Relaxed structures from a DFT study of CH2NCH2 adsorbed on Si-terminated PtSi(011) (axes b < a < c)

They can include metastable forms and reference structures, such as a clean host or a free molecule. Learned potentials proposed many of the starting structures, and made any amorphous part.

A slab (C2H4NPt48Si48), relaxed in rev-vdW-DF2 with the first 48 atoms held:
103
Lattice="13.2958 0 0 -5.9615 11.8844 0 0 0 25" pbc="T T F"
Si 6.135 1.099 6
Si 12.101 1.52 6
Si 1.321 4.07 6
Si 7.286 4.491 6
Si -3.494 7.041 6
Si 2.472 7.462 6
Si 4.988 10.012 6
Si -2.342 10.433 6
Pt 3.877 0.831 6.859
Pt 8.06 2.352 6.859
Pt -0.938 3.802 6.859
Pt 3.245 5.323 6.859
Pt 7.544 6.773 6.859
Pt -1.569 8.294 6.859
Pt 2.729 9.744 6.859
Pt 6.912 11.265 6.859
Pt 10.164 0.376 7.21
Pt 1.167 1.826 7.21
Pt 5.35 3.347 7.21
Pt 9.648 4.797 7.21
Pt 0.535 6.318 7.21
Pt 4.834 7.768 7.21
Pt -4.279 9.289 7.21
Pt 0.019 10.739 7.21
Si 7.906 0.108 8.069
Si 10.422 2.658 8.069
Si 3.091 3.079 8.069
Si 5.607 5.629 8.069
Si -1.723 6.051 8.069
Si 0.793 8.601 8.069
Si 6.758 9.022 8.069
Si -4.021 11.572 8.069
Si 4.608 0.151 9.099
Si 7.124 2.701 9.099
Si -0.206 3.122 9.099
Si 2.31 5.672 9.099
Si 8.275 6.093 9.099
Si -2.505 8.643 9.099
Si 3.461 9.065 9.099
Si 5.977 11.615 9.099
Pt 0.567 0.984 9.958
Pt 4.866 2.433 9.958
Pt 9.049 3.955 9.958
Pt 0.051 5.405 9.958
Pt 4.234 6.926 9.958
Pt 8.533 8.376 9.958
Pt -0.58 9.897 9.958
Pt 3.719 11.347 9.958
Pt 6.395 4.942 10.229
Pt 6.947 0.465 10.262
Pt 11.178 1.972 10.266
Pt 2.13 3.425 10.267
Pt -2.68 6.413 10.266
Pt 1.538 7.917 10.259
Pt 5.794 9.374 10.297
Pt -3.268 10.887 10.272
Si 4.121 4.639 10.987
Si 8.95 1.625 11.117
Si -1.982 4.27 11.128
Si 6.515 7.244 11.136
Si -0.699 7.593 11.114
Si 1.698 10.211 11.133
Si 7.794 10.553 11.131
Si 2.839 1.288 11.168
Si -0.425 1.203 12.302
Si 5.56 1.598 12.285
Si 8.079 4.186 12.272
Si 0.641 4.601 12.261
Si 3.206 7.176 12.284
Si 9.184 7.608 12.294
Si -1.591 10.177 12.307
Si 4.404 10.506 12.314
Pt 5.736 3.939 12.857
Pt 10.552 0.952 13.034
Pt 2.943 4.867 13.012
Pt 0.87 6.929 13.023
Pt 1.517 2.405 13.109
Pt 10.011 5.412 13.051
Pt -3.889 9.928 13.063
Pt 0.4 11.329 13.08
Pt 7.858 1.878 13.198
Pt -1.26 3.388 13.215
Pt 7.243 6.375 13.221
Pt -1.817 7.859 13.193
Pt 5.16 8.279 13.197
Pt 2.426 9.336 13.222
Pt 6.683 10.768 13.219
Pt 3.606 0.509 13.328
Si 3.851 2.901 14.049
Si 4.942 5.894 14.086
Si 1.28 0.158 14.19
Si 9.768 3.128 14.177
Si -1.023 5.697 14.16
Si 7.501 8.64 14.193
Si 0.131 9.066 14.172
Si 2.7 11.623 14.179
N 4.382 3.625 15.73
C 4.543 5.115 15.851
H 3.601 5.529 16.241
H 4.611 1.788 16.631
H 5.353 5.309 16.572
C 4.679 2.873 16.743
H 5.003 3.308 17.691

A slab (C2H4NPt48Si48), relaxed in rev-vdW-DF2 with the first 48 atoms held:
103
Lattice="13.2958 0 0 -5.9615 11.8844 0 0 0 25" pbc="T T F"
Si 6.135 1.099 6
Si 12.101 1.52 6
Si 1.321 4.07 6
Si 7.286 4.491 6
Si -3.494 7.041 6
Si 2.472 7.462 6
Si 4.988 10.012 6
Si -2.342 10.433 6
Pt 3.877 0.831 6.859
Pt 8.06 2.352 6.859
Pt -0.938 3.802 6.859
Pt 3.245 5.323 6.859
Pt 7.544 6.773 6.859
Pt -1.569 8.294 6.859
Pt 2.729 9.744 6.859
Pt 6.912 11.265 6.859
Pt 10.164 0.376 7.21
Pt 1.167 1.826 7.21
Pt 5.35 3.347 7.21
Pt 9.648 4.797 7.21
Pt 0.535 6.318 7.21
Pt 4.834 7.768 7.21
Pt -4.279 9.289 7.21
Pt 0.019 10.739 7.21
Si 7.906 0.108 8.069
Si 10.422 2.658 8.069
Si 3.091 3.079 8.069
Si 5.607 5.629 8.069
Si -1.723 6.051 8.069
Si 0.793 8.601 8.069
Si 6.758 9.022 8.069
Si -4.021 11.572 8.069
Si 4.608 0.151 9.099
Si 7.124 2.701 9.099
Si -0.206 3.122 9.099
Si 2.31 5.672 9.099
Si 8.275 6.093 9.099
Si -2.505 8.643 9.099
Si 3.461 9.065 9.099
Si 5.977 11.615 9.099
Pt 0.567 0.984 9.958
Pt 4.866 2.433 9.958
Pt 9.049 3.955 9.958
Pt 0.051 5.405 9.958
Pt 4.234 6.926 9.958
Pt 8.533 8.376 9.958
Pt -0.58 9.897 9.958
Pt 3.719 11.347 9.958
Pt 1.58 7.914 10.229
Pt 6.941 0.461 10.297
Pt 11.175 1.974 10.272
Pt 2.132 3.436 10.262
Pt 6.364 4.943 10.266
Pt -2.684 6.396 10.267
Pt 5.802 9.384 10.265
Pt -3.276 10.888 10.259
Si -0.693 7.61 10.987
Si 2.845 1.298 11.133
Si 8.942 1.64 11.131
Si 4.136 4.597 11.117
Si 6.5 7.242 11.128
Si 1.701 10.215 11.136
Si 7.782 10.564 11.114
Si -1.975 4.259 11.168
Si -0.444 1.264 12.307
Si 5.55 1.593 12.314
Si 8.057 4.174 12.302
Si 0.745 4.569 12.285
Si 3.264 7.158 12.272
Si 9.123 7.573 12.261
Si -1.609 10.147 12.283
Si 4.369 10.58 12.294
Pt 0.921 6.911 12.857
Pt 5.737 3.924 13.034
Pt -1.872 7.838 13.012
Pt -3.945 9.9 13.023
Pt 10.554 1.015 13.063
Pt 1.547 2.416 13.08
Pt 9.999 5.377 13.109
Pt 5.196 8.383 13.051
Pt 3.573 0.423 13.222
Pt 7.83 1.854 13.219
Pt 3.043 4.85 13.198
Pt 7.221 6.36 13.215
Pt 2.428 9.347 13.221
Pt 6.664 10.831 13.193
Pt 0.346 11.251 13.197
Pt -1.208 3.48 13.329
Si -0.964 5.873 14.049
Si 0.127 8.867 14.086
Si 1.278 0.153 14.172
Si 3.847 2.71 14.179
Si 9.761 3.129 14.19
Si 4.954 6.1 14.177
Si 7.458 8.668 14.16
Si 2.687 11.612 14.193
N -0.429 6.599 15.73
C -0.277 8.089 15.851
H -1.223 8.499 16.235
H -0.182 4.761 16.627
H 0.528 8.287 16.575
C -0.12 5.847 16.739
H 0.209 6.283 17.685

A slab (C2H4NPt48Si48), relaxed in rev-vdW-DF2 with the first 48 atoms held:
103
Lattice="13.2958 0 0 -5.9615 11.8844 0 0 0 25" pbc="T T F"
Si 6.135 1.099 6
Si 12.101 1.52 6
Si 1.321 4.07 6
Si 7.286 4.491 6
Si -3.494 7.041 6
Si 2.472 7.462 6
Si 4.988 10.012 6
Si -2.342 10.433 6
Pt 3.877 0.831 6.859
Pt 8.06 2.352 6.859
Pt -0.938 3.802 6.859
Pt 3.245 5.323 6.859
Pt 7.544 6.773 6.859
Pt -1.569 8.294 6.859
Pt 2.729 9.744 6.859
Pt 6.912 11.265 6.859
Pt 10.164 0.376 7.21
Pt 1.167 1.826 7.21
Pt 5.35 3.347 7.21
Pt 9.648 4.797 7.21
Pt 0.535 6.318 7.21
Pt 4.834 7.768 7.21
Pt -4.279 9.289 7.21
Pt 0.019 10.739 7.21
Si 7.906 0.108 8.069
Si 10.422 2.658 8.069
Si 3.091 3.079 8.069
Si 5.607 5.629 8.069
Si -1.723 6.051 8.069
Si 0.793 8.601 8.069
Si 6.758 9.022 8.069
Si -4.021 11.572 8.069
Si 4.608 0.151 9.099
Si 7.124 2.701 9.099
Si -0.206 3.122 9.099
Si 2.31 5.672 9.099
Si 8.275 6.093 9.099
Si -2.505 8.643 9.099
Si 3.461 9.065 9.099
Si 5.977 11.615 9.099
Pt 0.567 0.984 9.958
Pt 4.866 2.433 9.958
Pt 9.049 3.955 9.958
Pt 0.051 5.405 9.958
Pt 4.234 6.926 9.958
Pt 8.533 8.376 9.958
Pt -0.58 9.897 9.958
Pt 3.719 11.347 9.958
Pt 6.94 0.504 10.23
Pt 11.169 1.954 10.3
Pt 2.138 3.448 10.266
Pt 6.36 4.936 10.267
Pt -2.672 6.416 10.272
Pt 1.532 7.894 10.262
Pt 5.815 9.379 10.261
Pt -3.27 10.875 10.26
Si 1.719 10.219 10.987
Si 2.827 1.3 11.116
Si 8.939 1.648 11.131
Si -1.972 4.27 11.134
Si 4.132 4.602 11.127
Si 6.529 7.234 11.116
Si 7.796 10.551 11.133
Si -0.695 7.573 11.168
Si -0.492 1.217 12.314
Si 5.505 1.676 12.268
Si 8.067 4.195 12.295
Si 0.689 4.621 12.304
Si 3.244 7.1 12.263
Si 9.236 7.596 12.308
Si -1.624 10.133 12.304
Si 4.413 10.53 12.266
Pt 0.372 11.357 12.864
Pt 1.509 2.432 13.031
Pt 5.231 8.338 13.019
Pt 2.451 9.274 13.013
Pt 5.731 3.952 13.057
Pt 10.044 5.426 13.061
Pt 0.891 6.902 13.123
Pt -3.919 9.894 13.076
Pt 3.546 0.438 13.197
Pt 10.473 0.885 13.216
Pt 7.84 1.914 13.218
Pt -1.279 3.368 13.22
Pt 3.014 4.857 13.21
Pt 7.266 6.357 13.198
Pt 6.686 10.81 13.222
Pt -1.741 7.9 13.319
Si 2.478 11.514 14.025
Si 0.292 9.203 14.113
Si 1.274 0.195 14.177
Si 3.801 2.712 14.169
Si 9.752 3.158 14.198
Si -1.002 5.674 14.188
Si 4.974 6.102 14.165
Si 7.474 8.641 14.173
N 2.009 10.811 15.735
C 0.744 10.004 15.855
H -0.06 10.686 16.17
H 0.903 9.242 16.634
H 3.72 11.488 16.66
C 2.781 10.937 16.767
H 2.515 10.489 17.727

A slab (C2H4NPt48Si48), relaxed in rev-vdW-DF2 with the first 48 atoms held:
103
Lattice="13.2958 0 0 -5.9615 11.8844 0 0 0 25" pbc="T T F"
Si 6.135 1.099 6
Si 12.101 1.52 6
Si 1.321 4.07 6
Si 7.286 4.491 6
Si -3.494 7.041 6
Si 2.472 7.462 6
Si 4.988 10.012 6
Si -2.342 10.433 6
Pt 3.877 0.831 6.859
Pt 8.06 2.352 6.859
Pt -0.938 3.802 6.859
Pt 3.245 5.323 6.859
Pt 7.544 6.773 6.859
Pt -1.569 8.294 6.859
Pt 2.729 9.744 6.859
Pt 6.912 11.265 6.859
Pt 10.164 0.376 7.21
Pt 1.167 1.826 7.21
Pt 5.35 3.347 7.21
Pt 9.648 4.797 7.21
Pt 0.535 6.318 7.21
Pt 4.834 7.768 7.21
Pt -4.279 9.289 7.21
Pt 0.019 10.739 7.21
Si 7.906 0.108 8.069
Si 10.422 2.658 8.069
Si 3.091 3.079 8.069
Si 5.607 5.629 8.069
Si -1.723 6.051 8.069
Si 0.793 8.601 8.069
Si 6.758 9.022 8.069
Si -4.021 11.572 8.069
Si 4.608 0.151 9.099
Si 7.124 2.701 9.099
Si -0.206 3.122 9.099
Si 2.31 5.672 9.099
Si 8.275 6.093 9.099
Si -2.505 8.643 9.099
Si 3.461 9.065 9.099
Si 5.977 11.615 9.099
Pt 0.567 0.984 9.958
Pt 4.866 2.433 9.958
Pt 9.049 3.955 9.958
Pt 0.051 5.405 9.958
Pt 4.234 6.926 9.958
Pt 8.533 8.376 9.958
Pt -0.58 9.897 9.958
Pt 3.719 11.347 9.958
Pt 2.123 3.425 10.226
Pt 1.548 7.915 10.248
Pt 6.953 0.471 10.26
Pt 11.177 1.97 10.263
Pt 6.36 4.941 10.273
Pt -2.674 6.414 10.265
Pt 5.802 9.384 10.271
Pt -3.268 10.878 10.255
Si 2.865 1.284 11.109
Si 8.948 1.635 11.119
Si -1.969 4.27 11.124
Si 4.088 4.633 11.093
Si 6.524 7.246 11.118
Si -0.686 7.587 11.111
Si 1.702 10.212 11.124
Si 7.797 10.552 11.127
Si -0.441 1.203 12.294
Si 5.568 1.634 12.276
Si 8.063 4.203 12.277
Si 0.711 4.599 12.275
Si 3.247 7.171 12.295
Si 9.223 7.61 12.28
Si -1.559 10.141 12.298
Si 4.398 10.55 12.294
Pt 10.537 0.983 13.04
Pt 1.565 2.392 12.988
Pt 5.733 3.954 13.05
Pt 10.033 5.409 13.042
Pt 0.911 6.927 12.991
Pt -3.878 9.912 13.041
Pt 5.227 8.346 13.075
Pt 0.419 11.343 13.054
Pt 3.612 0.443 13.226
Pt 7.853 1.916 13.204
Pt -1.229 3.387 13.2
Pt 3.009 4.867 13.185
Pt 7.3 6.394 13.203
Pt -1.782 7.846 13.2
Pt 2.444 9.336 13.206
Pt 6.691 10.792 13.212
Si 1.307 0.173 14.132
Si 3.884 2.732 14.115
Si -0.983 5.685 14.143
Si 5.037 6.082 14.094
Si 9.793 3.158 14.17
Si 7.524 8.669 14.184
Si 0.169 9.068 14.166
Si 2.683 11.635 14.168
N 3.136 4.813 15.468
C 4.101 5.835 15.784
C 3.469 3.483 15.874
H 3.579 6.793 15.959
H 2.558 2.928 16.162
H 4.76 5.601 16.638
H 4.244 3.404 16.653

A slab (C2H4NPt48Si48), relaxed in rev-vdW-DF2 with the first 48 atoms held:
103
Lattice="13.2958 0 0 -5.9615 11.8844 0 0 0 25" pbc="T T F"
Si 6.135 1.099 6
Si 12.101 1.52 6
Si 1.321 4.07 6
Si 7.286 4.491 6
Si -3.494 7.041 6
Si 2.472 7.462 6
Si 4.988 10.012 6
Si -2.342 10.433 6
Pt 3.877 0.831 6.859
Pt 8.06 2.352 6.859
Pt -0.938 3.802 6.859
Pt 3.245 5.323 6.859
Pt 7.544 6.773 6.859
Pt -1.569 8.294 6.859
Pt 2.729 9.744 6.859
Pt 6.912 11.265 6.859
Pt 10.164 0.376 7.21
Pt 1.167 1.826 7.21
Pt 5.35 3.347 7.21
Pt 9.648 4.797 7.21
Pt 0.535 6.318 7.21
Pt 4.834 7.768 7.21
Pt -4.279 9.289 7.21
Pt 0.019 10.739 7.21
Si 7.906 0.108 8.069
Si 10.422 2.658 8.069
Si 3.091 3.079 8.069
Si 5.607 5.629 8.069
Si -1.723 6.051 8.069
Si 0.793 8.601 8.069
Si 6.758 9.022 8.069
Si -4.021 11.572 8.069
Si 4.608 0.151 9.099
Si 7.124 2.701 9.099
Si -0.206 3.122 9.099
Si 2.31 5.672 9.099
Si 8.275 6.093 9.099
Si -2.505 8.643 9.099
Si 3.461 9.065 9.099
Si 5.977 11.615 9.099
Pt 0.567 0.984 9.958
Pt 4.866 2.433 9.958
Pt 9.049 3.955 9.958
Pt 0.051 5.405 9.958
Pt 4.234 6.926 9.958
Pt 8.533 8.376 9.958
Pt -0.58 9.897 9.958
Pt 3.719 11.347 9.958
Pt -3.245 10.883 10.243
Pt 6.951 0.471 10.265
Pt 11.171 1.973 10.263
Pt 2.133 3.44 10.282
Pt 6.36 4.941 10.269
Pt -2.679 6.413 10.262
Pt 1.546 7.913 10.267
Pt 5.801 9.377 10.264
Si 7.795 10.568 11.045
Si 2.849 1.304 11.124
Si 8.937 1.645 11.116
Si -1.974 4.274 11.125
Si 4.128 4.611 11.13
Si 6.513 7.234 11.13
Si -0.686 7.579 11.118
Si 1.692 10.214 11.121
Si -0.448 1.248 12.285
Si 5.524 1.653 12.294
Si 8.041 4.211 12.295
Si 0.722 4.599 12.299
Si 3.234 7.15 12.294
Si 9.198 7.575 12.3
Si -1.581 10.142 12.281
Si 4.355 10.552 12.273
Pt -3.925 9.898 12.948
Pt 10.522 0.981 13.037
Pt 0.91 6.918 13.042
Pt 0.394 11.343 13.044
Pt 1.518 2.405 13.112
Pt 5.73 3.97 13.056
Pt 10.015 5.404 13.063
Pt 5.197 8.355 13.065
Pt 6.661 10.827 13.107
Pt 3.57 0.434 13.206
Pt 7.826 1.904 13.196
Pt -1.251 3.404 13.21
Pt 3.017 4.856 13.215
Pt 7.246 6.407 13.25
Pt -1.791 7.843 13.196
Pt 2.429 9.335 13.2
Si 1.283 0.073 14.121
Si 7.481 8.755 14.108
Si 3.82 2.708 14.165
Si 9.764 3.133 14.169
Si -0.996 5.693 14.162
Si 4.951 6.108 14.181
Si 0.145 9.085 14.158
Si 2.658 11.633 14.16
C 7.795 9.177 16.078
N -4.525 10.15 16.139
C -4.923 11.466 16.091
H 7.336 11.723 16.384
H 1.784 0.264 16.532
H 8.15 8.208 16.463
H 6.783 9.43 16.454
